Relaxed point defects in In2S3 (I41/amd)

Each is one defect in a periodic cell, named by the atoms that it adds and removes. Nearby atoms may have rearranged, and its site needn't be the most stable one. Unless it was free, the lattice is the bulk crystal's, which may come from another functional.

One interstitial Cu atom (CuIn32S48), relaxed in r2SCAN+rVV10 with the lattice free:
81
Lattice="7.6444 7.6444 0 7.6596 -7.6596 0 -11.4894 11.4894 -16.1442" pbc="T T T"
S -5.651 5.748 -16.13
S -1.965 5.745 -16.13
In -3.812 11.51 -16.127
S -5.668 13.396 -16.114
S -1.964 13.401 -16.114
In -3.82 15.288 -16.127
In -7.638 9.577 -14.687
In 0.014 9.569 -14.687
S -3.812 3.899 -13.601
S -3.804 7.595 -13.601
S -3.812 11.556 -13.577
S -3.82 15.242 -13.577
In -2.05 5.74 -13.474
In -5.566 5.753 -13.474
S 0.014 4.004 -13.356
S 0.015 7.473 -13.37
S 0.014 11.665 -13.37
In -5.576 13.394 -13.449
In -2.055 13.404 -13.449
S 0.014 15.134 -13.356
S -1.721 5.739 -10.851
S 1.75 13.399 -10.851
S 1.748 5.74 -10.838
In 0.009 7.808 -10.759
In 0.019 11.33 -10.759
S -1.719 13.398 -10.838
In 0.028 0.159 -10.734
In 0.015 3.675 -10.734
S -1.826 1.913 -10.607
S 1.87 1.921 -10.607
S -1.829 9.573 -10.631
S 1.857 9.565 -10.631
In -3.808 5.747 -9.52
In 3.844 5.739 -9.521
S 0.023 0.074 -8.077
In -1.901 1.917 -8.059
In 1.945 1.917 -8.059
S 0.02 3.76 -8.077
S 0.011 7.717 -8.094
In -1.875 9.573 -8.08
In 1.903 9.565 -8.08
S 0.017 11.421 -8.094
S 3.874 0.074 -8.017
S 3.875 3.754 -8.015
S 3.813 7.724 -8.015
S 3.814 11.404 -8.017
In 0.017 5.74 -6.607
In 7.671 5.738 -6.607
S 2.064 1.913 -5.501
S 5.624 9.565 -5.501
In 3.878 0.135 -5.383
S 5.772 1.913 -5.444
In 3.876 3.691 -5.381
In 3.812 7.787 -5.381
S 1.916 9.565 -5.444
In 3.81 11.344 -5.383
S 2.115 -1.914 -5.284
S 5.588 -1.911 -5.284
S 2.107 5.74 -5.285
S 5.581 5.738 -5.285
Cu 7.674 1.909 -4.032
S 3.85 -3.649 -2.779
S 3.853 -0.176 -2.779
S 3.845 4.002 -2.778
S 3.843 7.476 -2.778
In 5.899 -1.887 -2.68
In 9.455 -1.888 -2.682
In 5.892 5.707 -2.683
In 9.448 5.706 -2.68
S 7.677 -3.7 -2.562
S 7.678 0.008 -2.619
S 7.67 3.811 -2.619
S 7.67 7.519 -2.562
In 3.845 1.912 -1.456
In 11.502 1.906 -1.456
In 7.681 -3.819 -0.004
S 5.839 -1.89 -0.047
S 9.518 -1.889 -0.048
In 0.022 -0.006 -0.004
S 5.829 5.708 -0.048
S 9.509 5.709 -0.047
